Relaxed surfaces of La5PSe4 (I4/mmm)

Miller indices refer to the conventional cell with roughly a = 4.3 Å, c = 30.5 Å. A slab's termination, or an adsorbate's site, needn't be the most stable one. Unless it was free, the lattice is the bulk crystal's, which may come from another functional.

A (001) slab (5 La, 1 P and 4 Se atoms), relaxed in r2SCAN+rVV10 with the first 2 atoms held:
10
Lattice="4.2932 0 0 0 4.2932 0 0 0 27.8519" pbc="T T F"
La 2.147 2.147 13.81
Se 0 0 13.929
Se 0 0 7.714
La 2.147 2.147 8.066
La 0 0 10.858
P 2.147 2.147 10.891
Se 2.147 2.147 16.862
La 0 0 17.042
La 2.147 2.147 19.804
Se 0 0 20.177

A (110) slab (20 La, 4 P and 16 Se atoms), relaxed in r2SCAN+rVV10:
40
Lattice="6.0715 0 0 -3.0357 15.1827 0 0 0 24.7472" pbc="T T F"
Se 3.036 6.034 7.647
Se 0 9.148 7.647
Se 0 3.056 7.705
Se 3.036 12.127 7.705
P 3.036 0 7.839
La 3.036 2.921 7.944
La 0 12.262 7.944
La 0 0 8.013
La 0 6.12 8.005
La 3.036 9.063 8.005
La 3.036 6.123 10.79
La 0 9.059 10.79
P 0 0 10.861
La 3.036 0 10.902
La 0 2.949 10.857
Se 3.036 3.057 10.863
Se 0 6.019 10.928
Se 3.036 9.164 10.928
Se 0 12.125 10.863
La 3.036 12.234 10.857
La 0 0 13.846
Se 3.036 6.019 13.819
Se 0 9.164 13.819
P 3.036 0 13.886
La 3.036 2.949 13.89
Se 0 3.057 13.884
Se 3.036 12.125 13.884
La 0 12.234 13.89
La 0 6.123 13.957
La 3.036 9.059 13.957
La 3.036 0 16.735
La 3.036 6.12 16.742
La 0 9.063 16.742
La 0 2.921 16.803
La 3.036 12.262 16.803
P 0 0 16.909
Se 3.036 3.056 17.042
Se 0 12.127 17.042
Se 0 6.034 17.101
Se 3.036 9.148 17.101

A (112) slab (20 La, 4 P and 16 Se atoms), relaxed in r2SCAN+rVV10 with the first 16 atoms held:
40
Lattice="6.0715 0 0 0 15.4833 0 0 0 26.9647" pbc="T T F"
P 0 13.698 11.396
La 3.036 13.698 11.396
La 0 1.092 11.971
Se 3.036 1.21 11.995
Se 0 4.123 12.577
La 3.036 4.21 12.595
La 0 7.107 13.174
Se 3.036 7.194 13.191
Se 0 10.107 13.774
La 3.036 10.225 13.797
La 0 13.102 14.373
P 3.036 13.102 14.373
La 3.036 0.497 14.948
Se 0 0.615 14.971
Se 3.036 3.528 15.554
La 0 3.615 15.571
Se 0 11.411 7.73
La 3.036 11.65 7.964
P 3.036 14.365 8.429
La 0 14.317 8.623
Se 0 1.867 8.894
La 3.036 1.703 9.122
Se 3.036 4.77 9.456
La 0 4.768 9.762
Se 0 7.756 10.101
La 3.036 7.647 10.339
Se 3.036 10.689 10.75
La 0 10.795 10.778
La 3.036 6.53 16.193
Se 0 6.631 16.166
La 0 9.684 16.662
Se 3.036 9.525 16.851
La 3.036 12.535 17.161
P 0 12.498 17.346
La 0 15.362 17.802
Se 3.036 15.428 18.072
La 3.036 2.977 18.382
Se 0 2.817 18.654
La 0 5.688 18.915
Se 3.036 5.877 19.227

A (112) slab (20 La, 4 P and 16 Se atoms), relaxed in r2SCAN+rVV10:
40
Lattice="6.0715 0 0 0 15.4833 0 0 0 26.968" pbc="T T F"
Se 3.036 8.463 7.722
La 0 8.552 8.018
Se 0 11.421 8.307
La 3.036 11.447 8.588
P 3.036 14.321 9.062
La 0 14.288 9.221
Se 0 1.829 9.495
La 3.036 1.65 9.727
Se 3.036 4.701 10.127
La 0 4.721 10.387
La 3.036 7.688 10.718
Se 0 7.743 10.79
Se 3.036 10.696 11.407
La 0 10.784 11.408
P 0 13.702 12.003
La 3.036 13.688 12.056
La 0 1.113 12.583
Se 3.036 1.202 12.61
Se 0 4.13 13.245
La 3.036 4.194 13.243
La 0 7.123 13.725
Se 3.036 7.187 13.723
Se 0 10.114 14.358
La 3.036 10.204 14.385
La 0 13.112 14.912
P 3.036 13.098 14.965
La 3.036 0.533 15.56
Se 0 0.621 15.561
Se 3.036 3.574 16.178
La 0 3.629 16.25
La 3.036 6.596 16.581
Se 0 6.616 16.841
La 0 9.667 17.241
Se 3.036 9.488 17.473
La 3.036 12.512 17.747
P 0 12.479 17.906
La 0 15.353 18.38
Se 3.036 15.379 18.661
La 3.036 2.764 18.95
Se 0 2.853 19.246

A (113) slab (35 La, 7 P and 28 Se atoms), relaxed in r2SCAN+rVV10 with the first 28 atoms held:
70
Lattice="6.0715 0 0 3.0357 31.7018 0 0 0 26.4176" pbc="T T F"
La 6.071 6.07 11.303
Se 3.036 6.155 11.328
La 3.036 28.213 11.605
P 6.071 28.213 11.605
Se 6.071 18.57 11.882
La 3.036 18.655 11.908
Se 6.071 9.001 12.182
La 3.036 9.115 12.216
La 6.071 31.025 12.448
Se 3.036 31.139 12.483
La 6.071 21.485 12.757
Se 3.036 21.57 12.782
P 3.036 11.926 13.059
La 6.071 11.926 13.059
Se 3.036 2.283 13.336
La 6.071 2.368 13.362
Se 6.071 24.415 13.636
La 3.036 24.53 13.67
La 3.036 14.738 13.902
Se 6.071 14.852 13.937
La 3.036 5.198 14.21
Se 6.071 5.283 14.236
P 3.036 27.341 14.513
La 6.071 27.341 14.513
Se 3.036 17.698 14.79
La 6.071 17.783 14.816
Se 3.036 8.128 15.089
La 6.071 8.243 15.124
Se 6.071 26.308 7.75
La 3.036 26.52 8.003
P 3.036 29.182 8.721
Se 3.036 19.534 8.912
La 6.071 29.116 8.919
Se 3.036 9.975 9.201
La 6.071 19.692 9.223
Se 3.036 0.398 9.461
La 6.071 10.175 9.474
La 6.071 0.234 9.691
Se 6.071 22.496 9.768
La 3.036 22.342 10.007
Se 6.071 3.255 10.24
P 6.071 12.839 10.169
La 3.036 12.789 10.36
La 3.036 3.198 10.62
Se 3.036 25.312 10.685
La 6.071 25.405 10.736
Se 3.036 15.762 10.928
La 6.071 15.565 11.137
La 3.036 30.162 15.366
Se 6.071 30.251 15.436
La 3.036 20.62 15.718
Se 6.071 20.712 15.693
La 3.036 11.087 15.787
P 6.071 10.996 16.002
La 3.036 1.544 16.089
Se 6.071 1.365 16.342
La 6.071 23.685 16.448
Se 3.036 23.516 16.645
La 6.071 13.813 16.664
La 6.071 4.179 16.893
Se 3.036 13.866 16.968
Se 3.036 4.333 17.239
La 3.036 26.481 17.208
P 6.071 26.423 17.413
La 3.036 16.835 17.535
Se 6.071 16.673 17.809
La 6.071 29.078 18.123
La 6.071 19.506 18.33
Se 3.036 29.297 18.367
Se 3.036 19.649 18.663

A (114) slab (20 La, 4 P and 16 Se atoms), relaxed in r2SCAN+rVV10:
40
Lattice="6.0715 0 0 3.0357 16.3517 0 0 0 26.3646" pbc="T T F"
Se 3.036 9.147 7.732
La 6.071 9.326 8.007
Se 6.071 2.32 8.264
La 3.036 2.429 8.633
P 6.071 11.887 9.005
La 3.036 11.82 9.188
Se 3.036 5.173 9.44
La 6.071 4.972 9.699
Se 3.036 14.701 10.043
La 6.071 14.509 10.222
Se 6.071 7.908 10.565
La 3.036 8 10.626
La 6.071 1.176 11.132
Se 3.036 1.062 11.194
P 3.036 10.716 11.788
La 6.071 10.697 11.827
La 3.036 3.903 12.309
Se 6.071 3.967 12.439
La 3.036 13.433 12.934
Se 6.071 13.543 12.972
Se 3.036 6.761 13.393
La 6.071 6.872 13.431
Se 3.036 16.338 13.925
La 3.036 0.05 14.056
La 3.036 9.607 14.538
P 6.071 9.588 14.577
La 6.071 2.777 15.233
Se 3.036 2.891 15.17
La 6.071 12.304 15.739
Se 3.036 12.397 15.8
La 3.036 5.796 16.143
Se 6.071 5.603 16.322
La 3.036 15.332 16.666
Se 6.071 15.132 16.924
La 6.071 8.484 17.177
P 3.036 8.417 17.36
La 3.036 1.524 17.732
Se 6.071 1.633 18.101
La 3.036 10.978 18.357
Se 6.071 11.157 18.633

A (116) slab (20 La, 4 P and 16 Se atoms), relaxed in r2SCAN+rVV10 with the first 17 atoms held:
40
Lattice="6.0715 0 0 0 17.7047 0 0 0 27.1283" pbc="T T F"
Se 3.036 12.516 11.498
La 3.036 1.53 11.989
Se 0 1.607 12.034
La 0 8.335 12.53
P 3.036 8.335 12.53
Se 0 15.064 13.027
La 3.036 15.14 13.072
Se 3.036 4.154 13.562
La 0 4.257 13.624
La 3.036 10.852 14.04
Se 0 10.955 14.102
Se 3.036 0.045 14.637
La 0 17.674 14.592
P 0 6.774 15.134
La 3.036 6.774 15.134
Se 3.036 13.503 15.63
La 0 13.579 15.676
Se 0 0.49 7.77
La 3.036 0.589 8.162
Se 3.036 7.387 8.306
La 0 7.543 8.603
Se 3.036 3.226 9.32
La 0 2.983 9.513
P 0 9.944 9.941
La 3.036 9.824 10.118
Se 3.036 16.512 10.385
La 0 16.819 10.515
Se 0 5.721 10.902
La 3.036 5.812 10.993
La 0 12.359 11.552
La 3.036 2.751 16.103
Se 0 2.554 16.248
La 0 9.189 16.591
Se 3.036 9.449 16.78
La 3.036 16.048 16.967
Se 0 16.099 17.317
La 0 5.279 17.55
P 3.036 5.172 17.724
La 3.036 7.613 19.02
Se 0 7.779 19.329

A (118) slab (25 La, 5 P and 20 Se atoms), relaxed in r2SCAN+rVV10 with the first 28 atoms held:
50
Lattice="6.0715 0 0 3.0357 19.4413 0 0 0 30.3797" pbc="T T F"
P 3.036 2.377 12.099
La 6.071 2.377 12.099
Se 6.071 17.536 12.562
La 3.036 17.63 12.636
La 3.036 13.251 13.021
Se 6.071 13.32 13.077
La 3.036 9.048 13.547
Se 6.071 8.978 13.491
La 3.036 4.669 13.932
Se 6.071 4.762 14.007
La 3.036 0.48 14.469
P 6.071 0.48 14.469
Se 3.036 15.64 14.932
La 6.071 15.734 15.007
Se 3.036 11.424 15.447
La 6.071 11.355 15.392
Se 3.036 7.082 15.862
La 6.071 7.151 15.918
La 6.071 2.772 16.303
Se 3.036 2.866 16.377
La 3.036 18.026 16.84
P 6.071 18.026 16.84
Se 6.071 13.744 17.303
La 3.036 13.838 17.378
La 3.036 9.459 17.763
Se 6.071 9.528 17.818
Se 6.071 5.186 18.233
La 3.036 5.255 18.288
Se 3.036 1.918 7.807
La 6.071 2.04 8.147
P 6.071 4.302 9.736
La 3.036 4.175 9.885
Se 3.036 19.32 10.127
La 3.036 0.18 10.339
Se 3.036 10.984 11.051
La 6.071 10.973 11.403
La 6.071 6.489 11.638
Se 3.036 6.708 11.559
La 3.036 0.88 18.739
Se 6.071 0.968 18.801
La 6.071 16.223 19.046
P 3.036 16.08 19.212
La 6.071 7.457 20.051
Se 3.036 7.811 20.224
La 6.071 3.505 20.579
Se 3.036 3.222 20.718
La 3.036 18.29 20.852
Se 6.071 18.382 21.169
La 3.036 5.703 22.185
Se 6.071 5.76 22.61

A (113) slab (35 La, 7 P and 28 Se atoms), relaxed in r2SCAN+rVV10 with the first 26 atoms held:
70
Lattice="6.0715 0 0 3.0357 31.7018 0 0 0 25.5401" pbc="T T F"
Se 3.036 9.873 11.027
La 6.071 9.987 11.061
La 6.071 0.195 11.294
Se 3.036 0.31 11.328
La 3.036 22.357 11.602
Se 6.071 22.442 11.627
La 3.036 12.799 11.905
P 6.071 12.799 11.905
La 3.036 3.24 12.207
Se 6.071 3.155 12.182
Se 3.036 25.287 12.481
La 6.071 25.402 12.515
La 6.071 15.61 12.748
Se 3.036 15.725 12.782
La 6.071 6.07 13.056
Se 3.036 6.155 13.081
La 3.036 28.213 13.358
P 6.071 28.213 13.358
Se 6.071 18.57 13.636
La 3.036 18.655 13.661
Se 6.071 9.001 13.935
La 3.036 9.115 13.969
La 6.071 31.025 14.202
Se 3.036 31.139 14.236
La 6.071 21.485 14.51
Se 3.036 21.57 14.535
Se 6.071 20.472 7.756
Se 6.071 10.842 8.061
La 3.036 20.629 8.086
Se 6.071 1.278 8.336
La 3.036 11.046 8.325
Se 3.036 23.455 8.598
La 3.036 1.391 8.651
La 6.071 23.286 8.878
P 3.036 13.707 9.002
Se 3.036 4.198 9.147
La 6.071 13.659 9.204
Se 6.071 26.255 9.446
La 6.071 4.095 9.487
La 3.036 26.311 9.749
Se 6.071 16.625 9.761
La 3.036 16.43 9.977
Se 6.071 7.064 10.068
La 3.036 6.914 10.333
P 3.036 29.09 10.451
La 6.071 29.019 10.633
Se 3.036 19.423 10.721
La 6.071 19.518 10.71
La 6.071 11.96 14.833
La 6.071 2.421 14.947
P 3.036 11.938 14.856
Se 3.036 2.265 15.207
La 3.036 24.572 15.282
La 3.036 14.793 15.519
Se 6.071 24.377 15.486
La 3.036 5.206 15.778
Se 6.071 14.839 15.787
Se 6.071 5.166 16.139
La 6.071 27.348 16.055
P 3.036 27.295 16.261
La 6.071 17.771 16.397
La 6.071 8.181 16.724
Se 3.036 17.602 16.68
Se 3.036 8.04 16.938
La 3.036 29.957 16.942
La 3.036 20.425 17.185
Se 6.071 30.167 17.204
La 3.036 10.918 17.501
Se 6.071 20.591 17.5
P 6.071 10.86 17.625

A (211) slab (30 La, 6 P and 24 Se atoms), relaxed in r2SCAN+rVV10 with the first 22 atoms held:
60
Lattice="9.5998 0 0 2.8799 15.2131 0 0 0 26.9418" pbc="T T F"
Se 4.8 6.316 11.457
La 4.8 3.232 11.652
P 4.8 0.303 11.837
La 7.68 12.587 12.023
Se 7.68 9.502 12.218
La 7.68 6.466 12.41
Se 7.68 3.412 12.603
La 7.68 0.363 12.796
Se 10.56 12.528 12.988
La 10.56 9.474 13.181
Se 10.56 6.438 13.373
La 0.96 3.353 13.568
P 0.96 0.424 13.754
La 3.84 12.708 13.939
Se 3.84 9.624 14.134
La 3.84 6.587 14.326
Se 3.84 3.533 14.519
La 3.84 0.485 14.712
Se 6.72 12.649 14.904
La 6.72 9.596 15.098
Se 6.72 6.559 15.29
La 6.72 3.474 15.485
La 3.017 2.781 7.998
P 3.063 0.013 8.086
Se 5.823 9.261 8.314
La 5.933 12.375 8.371
Se 5.825 3.174 8.649
La 5.802 6.28 8.754
Se 8.731 12.269 9.059
La 5.791 0.132 9.182
Se 8.669 6.195 9.421
La 8.607 9.233 9.503
La 8.592 3.104 9.843
P 8.644 0.177 9.947
Se 1.932 9.357 10.2
La 11.483 12.488 10.231
La 1.883 6.323 10.54
Se 1.911 3.264 10.663
La 1.903 0.23 10.891
Se 4.793 12.405 11.056
La 4.78 9.363 11.247
P 6.724 0.544 15.714
La 9.607 12.814 15.885
Se 9.606 9.727 16.039
La 9.62 6.676 16.296
La 9.669 0.583 16.443
Se 9.571 3.624 16.505
La 2.911 9.725 16.861
Se 2.847 12.774 16.917
La 2.867 3.595 17.273
Se 2.878 6.696 17.309
P 2.825 0.669 17.57
La 5.756 12.945 17.625
La 5.808 6.733 18.044
Se 5.651 9.836 18.065
La 5.536 0.725 18.293
Se 5.663 3.739 18.386
La 8.454 9.972 18.693
Se 8.552 12.971 18.817
Se 8.535 7.103 19.086
